Relaxed structures: amorphous SiO2/HfO2 with an oxide layer of 75% Nd and 25% Nb

Each slab has the added oxide between SiO2 below and HfO2 above. Learned potentials melted, quenched and relaxed it. DFT then relaxed only its middle, for up to 12 steps.

A slab (Hf24Nb2Nd6O110Si24), relaxed in r2SCAN:
166
Lattice="10.5 0 0 0 10.5 0 0 0 30" pbc="T T F"
O 3.696 0.195 5.491
O 1.957 2.213 5.528
O 0.95 10.071 5.577
O 6.264 9.827 5.691
O 7.103 7.134 5.864
O 8.821 9.131 5.874
Si 2.177 0.62 5.951
O 6.562 4.452 5.959
O 1.336 4.87 6.045
O 9.173 5.46 5.955
O 0.394 7.495 6.206
Si 5.102 0.3 6.347
O 3.919 3.954 6.303
Si 7.304 8.705 6.319
Si 2.313 3.588 6.395
Si 7.601 5.665 6.401
Si 10.387 9.056 6.362
O 5.554 1.892 6.467
Si 0.138 5.901 6.555
Si 5.445 3.518 6.761
O 2.238 0.575 7.559
O 4.855 10.169 7.831
O 2.057 3.175 7.942
O 6.982 8.707 7.932
O 10.259 9.547 7.904
O 7.612 5.646 8.024
O 0.058 5.784 8.17
O 5.776 3.847 8.351
Si 1.889 1.726 8.627
O 4.657 7.613 8.736
Si 5.565 8.991 8.697
O 2.376 6.416 8.849
O 0.335 1.472 9.023
Si 6.919 4.729 9.155
Si 10.296 10.442 9.233
O 7.88 3.339 9.531
Si 0.913 6.095 9.465
O 8.776 0.485 9.64
Si 3.544 7.051 9.757
O 2.764 1.498 9.942
O 5.918 9.342 10.203
Si 8.142 1.895 10.282
O 0.391 7.395 10.297
O 0.688 9.895 10.441
O 6.765 5.519 10.543
O 0.949 4.906 10.553
O 4.104 5.856 10.674
O 2.844 8.219 10.681
O 6.731 1.299 10.823
Si 1.28 8.53 11.046
O 4.218 3.173 11.113
Si 5.983 10.481 11.328
Si 3.467 1.748 11.373
O 4.468 0.469 11.617
O 9.03 2.263 11.584
Si 4.062 4.64 11.738
Si 1.108 4.931 12.179
Si 6.827 5.555 12.19
O 2.663 4.671 12.531
O 2.612 1.607 12.713
O 8.009 4.551 12.707
O 5.374 4.914 12.693
O 6.888 7.088 12.678
O 1.108 8.793 12.654
O 6.396 9.744 12.71
Si 9.1 3.3 12.834
O 0.155 3.802 12.768
O 0.651 6.312 12.851
O 5.586 2.292 13.594
Si 6.612 8.378 13.693
Si 1.274 7.527 13.762
Nd 0.79 0.754 13.945
O 2.815 7.257 14.017
Nd 4.441 0.393 14.207
O 9.087 2.467 14.18
O 5.207 8.357 14.54
O 7.839 8.724 14.624
Hf 5.526 3.687 14.875
O 3.689 4.52 15.125
O 5.969 5.765 15.09
O 0.402 7.789 15.063
O 2.486 10.373 15.172
Hf 4.121 6.622 15.431
O 1.457 2.552 15.494
O 10.246 0.295 15.864
O 4.83 2.022 16.067
O 7.677 1.23 16.336
Nb 2.196 4.037 16.346
O 8.699 6.235 16.26
Nd 9.618 2.536 16.419
O 2.227 6.106 16.523
O 6.806 3.773 16.569
Nd 8.414 9.471 16.632
Hf 0.072 6.565 16.706
O 0.352 4.493 16.757
Hf 6.854 5.99 16.97
Nb 6.263 1.884 17.302
O 4.778 6.502 17.302
Nd 1.574 10.221 17.315
O 10.386 8.472 17.667
O 7.089 7.869 17.803
O 3.059 3.5 17.862
O 6.201 0.208 18.114
O 0.017 1.394 18.261
O 10.243 6.225 18.706
O 3.155 0.868 18.806
O 3.106 8.556 18.934
O 6.881 5.625 18.981
O 6.769 2.532 19.077
Nd 3.388 6.206 19.367
O 8.402 9.511 19.637
Hf 10.17 8.09 19.699
Hf 3.197 2.745 19.81
Hf 6.818 7.739 19.766
O 0.872 9.679 19.91
O 1.793 4.262 19.963
Hf 6.794 0.537 20.071
Hf 10.339 0.849 20.113
O 4.69 4.074 20.063
Hf 3.619 9.968 20.136
O 5.573 9.371 20.218
O 8.776 4.109 20.306
Hf 6.759 4.237 20.319
Hf 0.015 5.037 20.27
O 4.903 1.4 20.649
O 1.185 6.896 20.619
O 5.179 6.862 20.618
O 8.578 7.076 20.641
O 8.498 1.463 20.705
O 1.528 1.753 20.7
O 3.263 0.266 22.263
O 6.767 0.266 22.263
O 10.266 0.265 22.264
O 3.27 5.516 22.263
O 6.772 5.516 22.26
O 10.267 5.515 22.262
O 3.271 2.793 22.463
O 6.773 2.794 22.46
O 10.271 2.793 22.462
O 3.27 8.044 22.458
O 6.769 8.043 22.455
O 10.27 8.043 22.458
Hf 1.519 1.681 22.749
Hf 5.023 1.683 22.748
Hf 8.52 1.681 22.75
Hf 1.52 6.932 22.745
Hf 5.019 6.932 22.743
Hf 8.52 6.931 22.742
Hf 3.271 4.267 23.85
Hf 6.773 4.271 23.848
Hf 10.27 4.267 23.85
Hf 3.269 9.519 23.848
Hf 6.768 9.516 23.847
Hf 10.268 9.518 23.848
O 1.517 0.313 24.222
O 5.017 0.314 24.22
O 8.518 0.314 24.224
O 1.521 5.563 24.218
O 5.023 5.564 24.217
O 8.52 5.567 24.221
O 1.52 3.121 24.277
O 5.024 3.123 24.274
O 8.521 3.124 24.274
O 1.519 8.372 24.27
O 5.02 8.372 24.271
O 8.517 8.373 24.267

A slab (Hf24Nb2Nd6O110Si24), relaxed in r2SCAN:
166
Lattice="10.5 0 0 0 10.5 0 0 0 30" pbc="T T F"
O 8.274 3.358 5.441
O 6.327 1.685 5.523
O 5.627 4.313 5.757
O 10.084 5.055 5.851
O 4.597 10.316 5.883
O 1.891 0.118 5.981
Si 6.782 3.162 6.013
O 0.167 2.249 6.156
Si 9.652 3.538 6.297
O 1.067 7.062 6.303
O 9.02 7.674 6.323
O 9.786 10.264 6.282
O 7.184 9.766 6.385
Si 5.993 0.391 6.45
O 3.271 8.268 6.522
O 3.303 5.57 6.598
Si 3.222 9.884 6.603
Si 0.534 0.724 6.685
Si 10.114 6.482 6.661
Si 8.67 9.215 6.813
Si 4.653 4.762 7.022
Si 2.508 6.942 7.015
O 6.888 3.154 7.641
O 4.352 3.371 7.859
O 9.363 3.619 7.88
O 5.704 0.952 7.974
O 5.41 5.811 7.988
O 3.261 10.345 8.155
O 0.81 0.624 8.315
O 9.987 6.098 8.253
Si 5.638 2.513 8.447
O 8.748 9.251 8.435
O 2.224 7.022 8.607
Si 9.175 4.836 8.919
O 6.569 7.898 8.933
Si 2.168 0.381 9.204
O 7.698 5.417 9.183
Si 6.348 6.304 9.188
O 2.719 1.894 9.546
O 2.123 4.734 9.596
Si 7.82 8.7 9.618
O 5.762 2.64 10.056
Si 2.255 6.314 10.056
Si 2.332 3.269 10.31
O 9.605 4.383 10.399
O 1.998 9.938 10.493
O 5.705 6.022 10.609
O 8.584 7.637 10.625
O 7.339 9.918 10.564
O 3.496 7.136 10.734
O 1.013 2.823 11.109
O 3.625 3.703 11.164
O 1.134 6.482 11.242
Si 5.016 2.993 11.461
Si 10.136 3.481 11.642
O 5.345 8.937 11.845
Si 4.138 7.852 12.04
Si 6.741 9.732 12.082
Si 1.935 9.896 12.138
Si 5.929 5.74 12.161
Si 8.434 7.355 12.216
O 9.144 2.415 12.272
O 5.907 4.128 12.315
O 4.901 1.854 12.547
O 7.424 6.146 12.594
O 2.293 0.842 12.714
Si 0.592 6.11 12.723
O 2.958 8.703 12.744
O 0.544 9.37 12.711
O 0.122 4.552 12.8
O 4.8 6.625 12.921
O 7.839 8.718 12.851
O 7.046 0.508 12.951
O 9.764 6.992 13.012
Nd 9.398 0.309 13.387
O 2.998 3.741 13.734
Nd 6.987 2.654 14.001
Hf 3.468 1.76 14.097
O 1.499 6.275 14.058
O 8.866 1.77 15.036
Nb 1.841 4.398 15.028
O 3.412 10.455 14.991
Nd 1.668 8.677 15.231
O 0.318 0.007 15.32
O 5.194 1.83 15.308
O 2.042 2.375 15.605
O 7.331 4.191 15.657
O 0.073 3.925 15.836
O 6.312 9.749 15.85
Hf 0.006 1.723 16.206
O 2.878 4.966 16.325
Nd 8.943 5.604 16.326
Nb 4.797 10.412 16.375
O 0.029 7.619 16.639
O 3.547 8.728 16.648
Nd 6.824 2.816 17.515
O 4.83 1.384 17.777
O 9.062 1.669 17.814
Nd 3.161 3.144 17.949
O 1.134 1.746 18.102
O 7.948 6.779 18.061
O 5.194 4.204 18.309
O 8.68 4.299 18.276
O 1.5 9.618 18.308
O 5.191 9.588 18.376
O 1.197 4.329 18.47
Hf 10.39 8.322 18.509
O 8.542 9.337 18.503
Hf 3.338 8.435 18.587
O 4.84 7.089 18.819
Hf 10.195 3.042 18.906
O 1.91 7.128 18.886
Hf 6.73 8.194 18.875
O 6.86 1.508 19.595
Hf 1.503 0.492 19.85
Hf 5.042 0.585 19.818
O 10.093 6.796 19.783
Hf 8.534 0.363 19.864
O 3.252 1.619 19.871
Hf 5.173 5.403 19.884
Hf 8.384 5.636 19.877
Hf 1.359 5.593 19.954
O 10.206 1.606 20.286
O 3.259 4.706 20.281
O 6.823 6.876 20.338
O 3.309 9.587 20.308
O 10.351 9.59 20.336
O 6.843 4.324 20.409
O 6.784 9.606 20.401
O 10.148 4.375 20.469
O 1.523 0.291 22.028
O 5.024 0.295 22.029
O 8.514 0.295 22.029
O 1.523 5.542 22.033
O 5.024 5.546 22.034
O 8.516 5.547 22.035
O 1.526 3.016 22.223
O 5.028 3.018 22.229
O 8.526 3.019 22.227
O 1.526 8.265 22.225
O 5.026 8.267 22.23
O 8.524 8.268 22.227
Hf 3.276 4.131 22.515
Hf 6.776 4.136 22.518
Hf 10.276 4.131 22.515
Hf 3.277 9.38 22.512
Hf 6.775 9.385 22.515
Hf 10.276 9.379 22.511
Hf 1.526 1.544 23.611
Hf 5.027 1.545 23.615
Hf 8.525 1.546 23.613
Hf 1.526 6.794 23.615
Hf 5.027 6.795 23.619
Hf 8.524 6.797 23.618
O 3.275 0.249 23.983
O 10.273 0.25 23.981
O 6.774 0.251 23.991
O 3.275 2.69 24.041
O 6.777 2.693 24.041
O 10.277 2.691 24.04
O 3.276 5.5 23.988
O 6.773 5.502 23.996
O 10.274 5.501 23.986
O 3.275 7.942 24.042
O 6.777 7.944 24.043
O 10.276 7.942 24.041

A slab (Hf24Nb2Nd6O110Si24), relaxed in r2SCAN:
166
Lattice="10.5 0 0 0 10.5 0 0 0 30" pbc="T T F"
O 10.432 10.447 5.226
O 2.629 0.649 5.327
O 0.204 5.222 5.324
O 7.85 9.579 5.35
O 2.8 4.302 5.444
O 0.784 2.546 5.505
O 8.093 5.905 5.515
O 5.471 4.987 5.556
O 6.049 7.687 5.709
O 9.876 7.841 5.678
O 5.212 10.276 5.723
Si 1.084 0.961 5.808
Si 1.238 4.073 5.906
Si 9.383 9.387 5.92
O 4.524 2.376 6.04
Si 6.55 6.152 6.022
Si 9.622 6.257 6.025
Si 4.257 4.004 6.139
Si 6.425 9.243 6.107
Si 4.026 0.804 6.196
O 1.032 0.646 7.396
O 1.184 4.244 7.518
O 9.28 9.691 7.525
O 6.723 6.075 7.617
O 9.85 6.064 7.644
O 3.598 0.367 7.729
O 4.113 4.438 7.697
O 6.734 9.429 7.71
Si 2.177 0.593 8.518
Si 0.467 5.274 8.537
Si 8.024 10.09 8.473
O 7.815 1.216 8.563
O 7.882 3.92 8.667
O 5.628 2.714 8.843
O 1.481 6.577 8.916
Si 7.213 5.404 8.97
O 1.916 9.488 8.994
Si 4.7 3.997 9.146
Si 7.182 2.553 9.202
Si 2.024 7.982 9.601
O 2.206 1.56 9.796
O 10.477 4.43 9.801
O 5.761 5.078 9.782
O 8.187 9.445 9.923
O 8.001 6.274 10.019
O 3.638 7.775 9.957
O 3.608 3.676 10.284
O 7.146 2.584 10.838
Si 2.694 2.548 11.02
O 1.191 8.102 10.993
O 5.766 9.23 10.964
Si 10.375 3.695 11.243
O 9.616 2.222 11.254
Si 4.52 8.195 11.254
Si 7.366 9.398 11.313
O 1.412 3.302 11.66
Si 8.15 1.885 11.918
Nd 7.136 5.778 11.999
O 7.745 0.308 12.052
O 5.182 7.006 12.115
O 3.52 1.763 12.191
O 9.546 4.624 12.281
O 7.91 8.233 12.306
O 3.39 8.808 12.332
Si 1.812 8.301 12.452
O 1.83 6.851 13.133
O 0.952 9.388 13.275
O 7.922 2.469 13.389
Si 4.029 1.116 13.623
O 5.163 10.473 13.627
O 7.048 6.526 14.184
O 0.25 1.857 14.27
O 3.78 5.54 14.4
Nd 4.936 7.847 14.429
Hf 8.256 8.139 14.367
O 2.739 0.56 14.497
Nd 9.7 3.883 14.482
Si 2.235 6.11 14.525
Nb 0.511 0.136 14.671
O 4.685 2.199 14.71
O 9.225 10.095 14.782
O 1.14 5.019 14.893
Nd 6.898 0.89 15.026
O 9.652 7.196 15.342
O 6.78 9.025 15.262
O 2.548 7.394 15.557
O 7.647 2.931 15.967
Nd 4.744 4.268 15.954
Hf 3.157 1.198 16.449
O 2.762 3.064 16.431
O 1.205 0.167 16.478
O 4.921 6.961 16.675
O 9.43 4.621 16.759
O 6.753 5.068 17.043
O 5.025 0.728 17.088
Si 7.957 3.97 17.148
Hf 9.973 6.657 17.203
Hf 3.02 7.037 17.541
O 1.359 5.978 17.551
O 7.634 0.838 17.956
Nd 1.327 3.74 18.145
O 3.716 4.991 18.076
O 8.211 7.239 18.051
O 0.07 8.419 18.114
Hf 6.324 6.8 18.157
O 2.698 8.932 18.276
O 2.528 1.369 18.414
O 6.126 8.834 18.48
Nb 6.065 0.108 18.646
O 10.44 1.73 18.579
Hf 0.842 10.35 18.568
O 8.111 3.461 18.678
O 9.875 5.753 19.27
O 4.19 7.04 19.463
Hf 8.728 1.525 19.628
O 4.802 2.928 19.667
O 6.383 5.398 19.674
O 9.67 10.055 19.808
O 4.44 10.489 19.895
Hf 4.446 4.842 19.96
Hf 9.808 7.909 20.002
Hf 3.363 1.69 20.226
Hf 3.343 8.746 20.185
O 2.244 3.469 20.329
Hf 8.431 4.885 20.328
O 6.99 0.47 20.406
O 1.316 7.429 20.364
O 1.851 10.423 20.414
O 8.73 3.013 20.999
O 8.194 6.975 20.957
O 4.982 8.708 21.767
O 5.048 5.449 21.93
O 10.381 5.224 21.971
O 10.378 8.667 22.037
O 0.055 1.578 22.136
O 5.209 1.774 22.148
O 2.475 5.277 22.15
O 2.397 8.739 22.09
O 2.414 1.621 22.236
Hf 1.574 3.485 22.377
O 7.669 4.978 22.44
Hf 1.368 6.94 22.396
Hf 6.401 10.434 22.383
Hf 1.286 10.436 22.46
Hf 6.61 6.804 22.567
O 7.645 8.83 22.611
O 7.72 1.346 23.035
Hf 6.522 3.283 23.526
Hf 3.884 8.712 23.505
Hf 9.248 5.163 23.624
Hf 4.004 5.413 23.659
Hf 9.306 8.505 23.661
Hf 3.936 1.526 23.757
Hf 9.481 1.826 23.756
O 3.16 3.49 23.828
O 0.245 3.489 23.903
O 5.233 7.242 23.941
O 0.054 6.915 23.965
O 2.741 7.03 23.994
O 5.179 10.249 23.953
O 8.114 6.856 24.084
O 2.63 10.373 24.066
O 10.153 10.4 24.109
O 5.692 4.769 24.445
O 8.332 3.436 24.465
O 5.462 2.216 24.765

A slab (Hf24Nb2Nd6O110Si24), relaxed in r2SCAN:
166
Lattice="10.5 0 0 0 10.5 0 0 0 29" pbc="T T F"
O 8.019 7.15 5.033
O 6.321 9.27 5.138
O 5.318 6.712 5.285
O 4.869 4.063 5.426
O 8.17 0.663 5.488
Si 6.573 7.713 5.611
O 5.598 1.404 5.66
O 0.346 6.641 5.68
O 3.066 2.214 5.838
Si 6.651 0.181 5.925
O 2.818 5.676 5.931
Si 4.449 5.534 6.025
O 0.367 1.914 6.076
Si 9.285 6.987 6.071
Si 4.62 2.615 6.158
O 8.524 3.012 6.257
Si 9.27 1.555 6.353
O 1.88 10.378 6.403
Si 1.857 1.486 6.635
Si 1.638 6.504 6.682
O 9.398 8.479 6.724
O 8.886 5.684 6.954
O 2.342 7.92 7.002
O 6.735 7.722 7.231
Si 8.494 4.187 7.37
O 6.513 10.289 7.523
O 4.791 5.529 7.621
Si 1.972 9.331 7.637
O 9.37 0.597 7.676
O 4.869 2.918 7.759
Si 9.541 9.507 7.98
O 7.057 4.287 8.07
O 1.124 5.967 8.148
O 2.27 1.735 8.223
Si 6.81 8.898 8.341
O 9.59 3.572 8.398
Si 5.484 4.293 8.415
O 0.569 9.319 8.473
O 3.149 9.835 8.629
O 8.354 9.05 8.949
O 2.45 4.059 9.445
Si 2.053 2.517 9.602
Si 1.615 5.451 9.606
O 6.027 8.456 9.653
Si 9.936 3.644 9.971
O 5.145 4.188 9.98
O 0.534 2.44 10.248
Si 3.345 10.458 10.174
O 0.18 5.039 10.309
O 2.322 6.618 10.38
O 4.903 0.018 10.477
O 2.906 1.541 10.547
O 8.606 3.452 10.798
O 6.139 6.267 10.832
O 6.341 2.063 11.103
Si 6.392 7.82 11.114
Nd 0.893 8.08 11.315
O 2.405 9.782 11.302
Si 5.455 4.941 11.373
O 8.011 7.884 11.546
O 7.249 10.274 11.573
Si 5.857 0.606 11.652
O 9.94 9.88 11.716
Si 7.471 2.949 11.827
Si 8.466 9.399 12.137
O 6.658 4.299 12.294
O 4.16 5.118 12.337
O 5.48 8.225 12.361
Nd 1.339 1.126 12.697
O 2.247 3.195 12.783
O 10.474 6.54 12.771
O 8.153 2.168 13.028
O 5.14 0.65 13.068
Si 3.172 4.307 13.418
O 1.911 7.988 13.6
O 8.407 9.119 13.723
O 9.603 4.22 13.966
Nd 8.464 6.242 14.023
Si 1.067 6.637 13.972
O 2.308 5.548 14.106
Nd 4.235 7.726 14.106
O 10.175 0.935 14.586
O 4.223 3.799 14.574
O 2.504 0.915 14.714
Nb 8.611 2.938 14.802
O 7.296 4.214 15.133
O 0.048 6.668 15.245
Nd 4.982 1.014 15.262
O 7.409 1.096 15.322
O 5.828 6.421 15.372
Hf 8.713 10.137 15.423
O 4.606 9.182 15.808
O 8.237 8.089 16.018
Hf 1.16 0.643 16.076
Nb 5.305 4.579 16.074
O 0.087 9.419 16.113
O 9.638 2.771 16.406
O 5.633 2.772 16.727
Hf 10.204 7.636 17.026
O 3.956 4.99 17.23
Hf 6.961 7.136 17.306
O 2.401 10.067 17.31
O 8.806 0.329 17.624
O 6.439 5.178 17.61
O 1.393 6.801 17.596
O 8.831 6.238 17.748
Hf 4.2 9.224 17.794
O 5.17 0.421 17.852
O 1.126 1.662 17.878
O 5.072 7.411 18.156
Hf 9.564 2.174 18.278
Hf 5.992 2.104 18.632
O 7.498 8.5 18.654
O 7.829 3.175 18.764
O 0.061 8.787 18.923
O 10.367 3.745 19.233
Hf 5.013 5.458 19.151
Hf 1.581 10.455 19.234
O 4.669 3.435 19.253
Hf 8.708 5.022 19.397
O 2.837 8.799 19.401
Hf 8.519 9.909 19.424
Hf 1.545 7.234 19.454
Nd 2.167 3.396 19.578
O 7.057 0.801 19.86
O 10.227 0.819 19.889
O 2.963 1.198 19.906
O 3.115 5.912 19.872
O 6.869 5.907 19.934
O 10.315 6.237 20.001
O 1.556 4.787 21.568
O 5.051 4.789 21.571
O 8.561 4.791 21.57
O 1.551 10.038 21.563
O 5.061 10.039 21.564
O 8.556 10.041 21.563
O 1.56 2.066 21.751
O 5.054 2.067 21.756
O 8.557 2.066 21.757
O 1.557 7.313 21.761
O 5.056 7.315 21.759
O 8.554 7.315 21.759
Hf 3.306 0.949 22.042
Hf 6.806 0.95 22.045
Hf 10.308 0.947 22.044
Hf 3.306 6.196 22.053
Hf 6.805 6.199 22.05
Hf 10.305 6.197 22.053
Hf 1.558 3.531 23.149
Hf 8.559 3.532 23.15
Hf 1.556 8.782 23.148
Hf 5.057 8.784 23.147
Hf 8.556 8.786 23.148
Hf 5.055 3.532 23.152
O 3.302 4.822 23.527
O 6.806 4.825 23.521
O 10.31 4.825 23.528
O 3.304 10.073 23.51
O 6.808 10.078 23.519
O 10.305 10.076 23.518
O 3.306 2.379 23.577
O 6.806 2.385 23.573
O 10.309 2.382 23.57
O 3.308 7.633 23.579
O 6.804 7.636 23.577
O 10.304 7.635 23.576

A slab (Hf24Nb2Nd6O110Si24), relaxed in r2SCAN:
166
Lattice="10.5 0 0 0 10.5 0 0 0 30" pbc="T T F"
O 5.676 0.878 5.423
O 5.989 3.707 5.555
O 4.788 8.552 5.639
O 7.83 5.786 5.831
O 5.156 6.067 6.186
Si 5.198 10.013 6.242
Si 5.959 2.256 6.305
Si 6.423 5.077 6.331
O -0.001 6.681 6.278
O 2.629 6.923 6.318
Si 4.192 7.309 6.545
O 2.158 2.069 6.7
O 1.403 4.589 6.695
Si 8.938 6.659 6.685
O 8.448 8.192 6.679
O 8.978 0.225 6.913
O 7.445 2.252 6.929
O 3.774 10.405 6.911
Si 1.363 6.176 7.018
O 10.113 2.678 7.221
O 6.44 9.789 7.263
O 4.737 2.256 7.405
Si 1.163 3.161 7.381
Si 3.377 1.341 7.495
Si 8.837 1.728 7.526
Si 8.029 9.513 7.471
O 6.666 4.734 7.925
O 4.245 7.67 8.143
O 8.926 6.031 8.196
O 1.363 6.406 8.646
O 6.693 7.176 8.766
O 1.645 3.34 8.937
Si 7.486 5.762 8.88
O 2.813 1.052 8.993
O 8.643 1.626 9.133
O 8.263 9.516 9.082
Si 5.213 7.354 9.383
Si 1.989 2.1 9.943
Si 2.346 6.508 10.033
O 4.09 6.322 10.095
O 6.245 0.334 10.162
Si 7.051 9.475 10.214
O 7.372 5.411 10.412
O 0.529 1.672 10.478
Si 9.401 1.933 10.547
O 2.194 8.026 10.511
O 5.636 8.463 10.5
O 3.196 2.356 11.047
O 9.04 3.351 11.225
O 1.756 5.536 11.188
O 0.038 9.282 11.163
O 7.918 8.886 11.476
O 8.838 0.798 11.587
Nd 4.593 0.38 11.651
Si 1.543 8.932 11.686
Si 9.228 9.726 11.941
O 2.51 10.167 11.876
O 4.461 4.412 12.205
Nd 6.076 5.915 12.164
Si 3.432 3.257 12.435
Si 1.379 5.071 12.738
O 1.905 3.512 12.838
Si 9.007 3.957 12.781
O 6.487 0.393 12.949
O 10.272 4.973 12.905
O 1.268 8.096 13.072
O 7.714 4.801 13.293
O 4.164 2.211 13.521
O 9.272 9.885 13.537
O 9.109 2.579 13.664
Nb 7.922 1.035 13.812
O 2.151 5.767 13.939
O 6.085 7.321 14.037
O 3.627 8.285 14.138
Si 2.034 8.409 14.493
O 6.65 2.345 14.627
Si 5.099 2.733 14.84
O 1.601 9.944 14.83
Si 5.028 8.117 14.95
O 4.857 4.274 15.249
O 7.89 0.065 15.436
O 5.36 9.607 15.507
Nd 7.092 5.66 15.765
Nd 9.847 9.192 15.806
O 1.553 7.607 15.852
Nd 2.869 5.408 16.026
O 4.693 1.721 16.088
O 4.768 7.168 16.271
Nd 2.471 0.748 16.432
O 8.376 7.519 16.372
O 1.791 3.001 16.466
Nb 6.283 0.454 16.648
O 8.302 4.166 16.732
O 7.497 1.625 17.288
O 0.869 9.941 17.514
O 8.952 9.809 17.903
O 6.435 9.31 18.024
O 6.527 6.589 18.106
O 2.987 6.82 18.133
O 3.357 9.39 18.16
O 5.267 0.873 18.302
Hf 8.491 3.127 18.34
O 3.24 4.241 18.292
O 10.299 4.559 18.321
Hf 4.826 7.863 18.326
Hf 8.161 7.962 18.333
Hf 1.296 3.205 18.371
Hf 1.505 8.258 18.437
O 10.166 7.429 18.451
O 10.289 1.888 18.599
O 6.392 3.733 18.561
O 2.712 1.671 18.79
Hf 4.647 2.798 18.923
Hf 9.766 0.13 19.494
O 8.126 1.365 19.794
Hf 6.588 5.372 19.818
Hf 3.333 0.086 19.87
Hf 6.53 0.166 19.878
Hf 3.051 5.574 19.886
Hf 10.121 5.779 19.881
O 4.834 6.636 19.939
O 8.255 6.633 19.943
O 1.42 6.793 20.119
O 1.367 9.626 20.11
O 8.384 4.165 20.198
O 4.894 9.265 20.243
O 1.447 4.142 20.285
O 8.212 9.319 20.252
O 4.739 4.171 20.388
O 4.841 1.464 20.484
O 3.078 0.017 21.946
O 6.578 0.021 21.946
O 10.071 0.022 21.947
O 3.079 5.267 21.945
O 6.577 5.27 21.945
O 10.07 5.271 21.945
O 3.083 2.741 22.137
O 6.583 2.744 22.142
O 10.082 2.746 22.143
O 3.083 7.992 22.138
O 6.584 7.995 22.143
O 10.081 7.996 22.143
Hf 1.333 3.858 22.429
Hf 4.832 3.859 22.429
Hf 8.331 3.861 22.432
Hf 1.333 9.108 22.43
Hf 4.834 9.109 22.431
Hf 8.331 9.111 22.434
Hf 3.083 1.272 23.529
Hf 6.582 1.274 23.532
Hf 10.082 1.275 23.532
Hf 3.083 6.521 23.528
Hf 6.583 6.522 23.531
Hf 10.082 6.525 23.53
O 1.329 5.229 23.897
O 4.832 5.228 23.901
O 8.328 5.231 23.904
O 1.329 10.479 23.899
O 4.833 10.479 23.902
O 8.328 10.482 23.906
O 1.335 2.42 23.956
O 4.83 2.421 23.956
O 8.334 2.424 23.958
O 1.335 7.67 23.955
O 4.832 7.67 23.956
O 8.334 7.673 23.958
